Relaxed structures: P42/mnm IrO2(101) on C2/m Nb2Se(001)

2 cells of IrO2(101) on 2 of Nb2Se(001), with [11-1] along [010]; the film is strained by +2.3% and −4.2% in the plane and +1.0% along its normal. The learned potential PET-MAD placed the film on the substrate, for up to three pairs of terminations. DFT then relaxed up to 6 Å on each side of the interface, with the rest of the substrate held and the rest of the film rigid, and the same atoms of each slab alone.

The interface (20 Ir, 32 Nb, 40 O and 16 Se atoms), relaxed in r2SCAN+rVV10:
108
Lattice="-6.8528 0 0 -1.7132 -6.9977 0 0 0 44.8" pbc="T T F"
Se -5.144 -5.763 7.291
Se -1.717 -5.763 7.291
Nb -6.857 -3.773 7.511
Nb -3.431 -3.773 7.511
Se -5.143 -1.762 7.683
Se -1.717 -1.762 7.683
Nb -6.855 -6.512 9.334
Nb -3.429 -6.512 9.334
Nb -5.143 -4.078 9.554
Nb -1.717 -4.078 9.554
Nb -6.857 -1.779 9.743
Nb -3.431 -1.779 9.743
Nb -5.14 -6.387 11.66
Nb -1.713 -6.387 11.66
Nb -6.853 -4.156 11.851
Nb -3.426 -4.156 11.851
Nb -5.14 -1.761 12.065
Nb -1.713 -1.761 12.065
Se -6.853 -6.427 13.65
Se -3.426 -6.427 13.65
Se -6.853 -2.426 14.054
Se -3.426 -2.426 14.054
Nb -5.14 -4.428 14.215
Nb -1.713 -4.428 14.215
Nb -6.853 -3.39 16.501
Nb -3.426 -3.39 16.501
Se -5.14 -5.391 16.662
Se -1.713 -5.391 16.662
Se -5.14 -1.39 17.066
Se -1.713 -1.39 17.066
Nb -6.853 -6.056 18.651
Nb -3.426 -6.056 18.651
Nb -5.14 -3.661 18.864
Nb -1.713 -3.661 18.864
Nb -6.857 -1.417 19.056
Nb -3.428 -1.42 19.07
Nb -1.75 -5.967 20.959
Nb -5.096 -5.919 20.976
Nb -6.864 -3.789 21.117
Nb -3.403 -3.773 21.228
Nb -5.101 -1.382 21.317
Nb -1.742 -1.385 21.355
Se -6.853 -5.976 22.83
Se -3.41 -6.128 22.983
Se -6.796 -2.106 23.067
Se -3.484 -2.076 23.358
Nb -5.269 -4.08 24.095
Nb -1.608 -4.734 24.434
O -5.416 -5.821 25.166
O -3.491 -4.187 25.306
O -1.172 -2.999 25.277
O -6.067 -0.742 25.326
Ir -6.191 -2.561 26.039
Ir -7.213 -5.978 26.07
Ir -3.685 -6.013 26.186
Ir -2.868 -2.447 26.174
O -6.529 -4.309 26.982
O -4.574 -2.16 27.029
O -2.182 -0.78 26.998
O -1.97 -5.939 27.165
O -4.104 -5.112 27.916
O -6.426 -6.582 28.016
O -2.206 -3.032 27.971
O -6.688 -1.628 27.995
Ir -5.818 -4.859 28.778
Ir -2.37 -4.852 28.795
Ir -4.961 -1.341 28.807
Ir -1.514 -1.326 28.801
O -2.561 -6.629 29.636
O -5.124 -3.146 29.605
O -7.493 -4.514 29.656
O -3.219 -1.025 29.657
O -5.158 -5.369 30.592
O -2.763 -3.99 30.551
O -0.886 -1.863 30.606
O -5.333 -0.527 30.568
Ir -4.45 -3.667 31.408
Ir -1.024 -3.668 31.408
Ir -3.594 -0.17 31.408
Ir -0.168 -0.168 31.408
O -3.562 -6.801 32.236
O -7.97 -5.467 32.207
O -6.131 -3.302 32.236
O -3.687 -1.968 32.207
O -5.659 -6.349 33.179
O -3.79 -4.19 33.214
O -1.376 -2.85 33.179
O -6.36 -0.691 33.214
Ir -7.331 -6.003 34.038
Ir -3.932 -5.966 34.025
Ir -6.502 -2.467 34.025
Ir -3.048 -2.504 34.038
O -2.182 -5.621 34.834
O -6.601 -4.289 34.798
O -4.752 -2.122 34.834
O -2.318 -0.79 34.798
O -4.276 -5.096 35.789
O -6.845 -1.597 35.789
O -6.659 -6.505 35.853
O -2.376 -3.006 35.853
Ir -2.451 -4.878 36.631
Ir -6.008 -4.668 36.624
Ir -5.021 -1.379 36.631
Ir -1.725 -1.17 36.624
O -2.687 -6.621 37.42
O -5.256 -3.122 37.42
O -7.671 -4.517 37.503
O -3.389 -1.018 37.503

The strained slab of P42/mnm IrO2(101) alone (20 Ir and 40 O atoms), relaxed in r2SCAN+rVV10:
60
Lattice="-6.8528 0 0 -1.7132 -6.9977 0 0 0 25.6" pbc="T T F"
O -5.531 -6.21 6.761
O -3.645 -4.116 6.849
O -1.248 -2.712 6.761
O -6.215 -0.617 6.849
Ir -7.215 -6.044 7.601
Ir -3.893 -5.868 7.593
Ir -2.932 -2.545 7.601
Ir -6.463 -2.369 7.593
O -2.076 -5.626 8.427
O -6.548 -4.222 8.36
O -4.646 -2.127 8.427
O -2.265 -0.723 8.36
O -6.583 -6.433 9.416
O -4.171 -5.103 9.376
O -2.3 -2.935 9.416
O -6.74 -1.604 9.377
Ir -2.428 -4.763 10.187
Ir -5.881 -4.723 10.175
Ir -4.997 -1.264 10.187
Ir -1.597 -1.224 10.174
O -2.583 -6.544 11.001
O -7.558 -4.385 11.042
O -5.152 -3.045 11.001
O -3.274 -0.886 11.042
O -5.234 -5.258 11.996
O -2.817 -3.924 11.961
O -0.951 -1.759 11.996
O -5.387 -0.425 11.961
Ir -4.505 -3.564 12.802
Ir -1.079 -3.566 12.802
Ir -3.648 -0.067 12.802
Ir -0.222 -0.066 12.802
O -3.616 -6.699 13.63
O -8.025 -5.365 13.601
O -6.186 -3.2 13.63
O -3.742 -1.866 13.601
O -5.713 -6.247 14.573
O -3.845 -4.088 14.608
O -1.431 -2.748 14.573
O -6.415 -0.589 14.608
Ir -7.386 -5.901 15.432
Ir -3.987 -5.864 15.419
Ir -6.557 -2.365 15.419
Ir -3.103 -2.402 15.432
O -2.237 -5.518 16.228
O -6.656 -4.187 16.192
O -4.807 -2.019 16.228
O -2.373 -0.688 16.192
O -6.714 -6.403 17.247
O -4.33 -4.994 17.183
O -2.431 -2.904 17.247
O -6.9 -1.495 17.183
Ir -2.506 -4.776 18.026
Ir -6.062 -4.566 18.018
Ir -5.075 -1.277 18.026
Ir -1.779 -1.067 18.018
O -2.741 -6.519 18.815
O -5.311 -3.02 18.815
O -7.726 -4.415 18.897
O -3.443 -0.916 18.897
